Relaxed point defects in CaNa2C2O6 (P-4)

Each is one defect in a periodic cell, named by the atoms that it adds and removes. Nearby atoms may have rearranged, and its site needn't be the most stable one. Unless it was free, the lattice is the bulk crystal's, which may come from another functional.

One interstitial He atom (C4Ca2HeNa4O12), relaxed in r2SCAN with the lattice free:
23
Lattice="-5.0309 -5.0292 0.0004 -5.0321 5.0306 0.0011 0.0018 -5.0301 -6.1888" pbc="T T T"
C -5.392 -7.447 -5.024
C -4.729 -2.417 -5.023
O -5.544 -6.335 -4.397
O -4.575 -3.528 -4.395
O -0.509 -3.53 -4.397
He -7.578 -2.413 -4.369
O -4.581 -1.304 -4.396
Na -7.575 -5.241 -3.904
Na -2.543 -4.626 -3.907
Na -5.372 -2.413 -2.394
Na -4.754 2.61 -2.392
O -6.465 -4.451 -1.904
O -8.689 -0.384 -1.902
O -6.465 -0.375 -1.902
O -3.659 0.574 -1.902
C -7.578 -0.23 -1.275
C -2.546 0.427 -1.275
Ca -5.061 -4.932 -0.057
O -5.047 -2.416 -0.083
Ca -5.062 0.099 -0.054
O -5.08 2.612 -0.081
O -7.579 0.114 -0.026
O -2.544 0.084 -0.027
